Relaxed crystal structures

Li2MoO4 (Fddd), no spin, relaxed in r2SCAN:
{"group": "Fddd", "origin": 2, "cell": {"a": 5.012, "b": 10.291, "c": 16.674}, "sites": [["Mo", "8a", 0.125, 0.125, 0.125], ["Li", "16g", 0.125, 0.125, 0.499], ["O", "32h", 0.3328, 0.0304, 0.0626]]}

Li2MoO4 (C2/c), relaxed in r2SCAN:
{"group": "C2/c", "cell": {"a": 9.982, "b": 5.072, "c": 8.684, "beta": 115.82}, "sites": [["Mo", "4e", 0, 0.0662, 0.25], ["Li", "8f", 0.3656, 0.0916, 0.9948], ["O", "8f", -0.002, 0.2751, 0.0861], ["O", "8f", 0.841, 0.8624, 0.1607]]}

Li2MoO4 (Pc), no spin, relaxed in r2SCAN:
{"group": "Pn", "cell": {"a": 6.479, "b": 5.637, "c": 5.106, "beta": 90.82}, "sites": [["Mo", "2a", 0, 0.8404, 0], ["Li", "2a", 0.4966, 0.8113, -0.0069], ["Li", "2a", 0.2502, 0.335, -0.0075], ["O", "2a", 0.222, 0.6684, 0.9292], ["O", "2a", 0.7719, 0.7122, 0.868], ["O", "2a", 0.0295, 0.1285, 0.8703], ["O", "2a", 0.974, 0.8607, 0.3432]]}

Li2WO4 (C2/c), relaxed in r2SCAN:
{"group": "C2/c", "cell": {"a": 9.93, "b": 5.094, "c": 8.583, "beta": 114.93}, "sites": [["W", "4e", 0, 0.0615, 0.25], ["Li", "8f", 0.3643, 0.088, 0.9941], ["O", "8f", -0.0032, 0.2716, 0.0828], ["O", "8f", 0.8397, 0.8583, 0.1631]]}

Li2MoO4 (Pmn21), no spin, relaxed in r2SCAN:
{"group": "Pmn2_1", "cell": {"a": 6.716, "b": 5.408, "c": 5.148}, "sites": [["Mo", "2a", 0, 0.8292, 0], ["Li", "4b", 0.2495, 0.3402, 0.9934], ["O", "4b", 0.2118, 0.6813, 0.8692], ["O", "2a", 0, 0.15, 0.93], ["O", "2a", 0, 0.7772, 0.3397]]}

Li2Mo2O7 (C2), relaxed in r2SCAN:
{"group": "C2", "cell": {"a": 5.842, "b": 9.767, "c": 8.029, "beta": 108.66}, "sites": [["Mo", "4c", 0.9392, 0.378, 0.257], ["Li", "4c", 0.8761, 0.0339, 0.1137], ["O", "4c", 0.2167, -0.0054, 0.1424], ["O", "4c", 0.2008, 0.4066, 0.206], ["O", "4c", 0.8425, 0.213, 0.197], ["O", "2b", 0, 0.4001, 0.5]]}

Li4Mo3O11 (C2), relaxed in r2SCAN:
{"group": "C2", "cell": {"a": 5.555, "b": 9.096, "c": 12.189, "beta": 101.02}, "sites": [["Mo", "2a", 0, 0, 0], ["Mo", "4c", 0.9455, 0.2611, 0.3536], ["Li", "4c", 0.5674, 0.1727, 0.1108], ["Li", "4c", 0.9387, 0.9335, 0.2597], ["O", "4c", 0.2619, 0.1129, 0.012], ["O", "4c", 1.0211, 0.8858, 0.1187], ["O", "4c", 0.7661, 0.4162, 0.3506], ["O", "4c", 0.7967, 0.1321, 0.2559], ["O", "4c", 0.2213, 0.3086, 0.3181], ["O", "2b", 0, 0.1836, 0.5]]}

Mg4Ge2MoO11 (C2), no spin, relaxed in r2SCAN:
{"group": "C2", "cell": {"a": 5.345, "b": 9.398, "c": 11.791, "beta": 102.84}, "sites": [["Mo", "2a", 0, 0, 0], ["Ge", "4c", 0.9597, 0.2819, 0.3533], ["Mg", "4c", 0.4085, 0.1222, 0.2516], ["Mg", "4c", 0.9226, 0.9486, 0.2651], ["O", "4c", 0.2429, 0.1037, 0.0873], ["O", "4c", 0.8714, 0.8984, 0.0994], ["O", "4c", 0.7983, 0.4431, 0.3153], ["O", "4c", 0.7816, 0.1368, 0.2828], ["O", "4c", 0.259, 0.285, 0.317], ["O", "2b", 0, 0.2402, 0.5]]}

Li4Mo3O11 (C2), no spin, relaxed in r2SCAN:
{"group": "C2", "cell": {"a": 8.798, "b": 5.26, "c": 12.922, "beta": 114.44}, "sites": [["Mo", "2a", 0, 0, 0], ["Mo", "4c", 0.3119, 0.3169, 0.3658], ["Li", "4c", 0.2292, 0.5228, 0.0943], ["Li", "4c", 0.5785, 0.2924, 0.2629], ["O", "4c", 0.1535, 0.1993, -0.0127], ["O", "4c", 0.0884, 0.7953, 0.1185], ["O", "4c", 0.3542, 0.3863, 0.2467], ["O", "4c", 0.1396, 0.4915, 0.3543], ["O", "4c", 0.258, 0.0015, 0.3613], ["O", "2b", 0, 0.8932, 0.5]]}

Li4Mo3O11 (C2), relaxed in r2SCAN:
{"group": "C2", "cell": {"a": 8.798, "b": 5.258, "c": 12.923, "beta": 114.44}, "sites": [["Mo", "2a", 0, 0, 0], ["Mo", "4c", 0.312, 0.3169, 0.3658], ["Li", "4c", 0.2292, 0.5228, 0.0943], ["Li", "4c", 0.5785, 0.2926, 0.2629], ["O", "4c", 0.1535, 0.1994, -0.0125], ["O", "4c", 0.0883, 0.7953, 0.1186], ["O", "4c", 0.3542, 0.3864, 0.2467], ["O", "4c", 0.1395, 0.4913, 0.3542], ["O", "4c", 0.2583, 0.0013, 0.3614], ["O", "2b", 0, 0.894, 0.5]]}
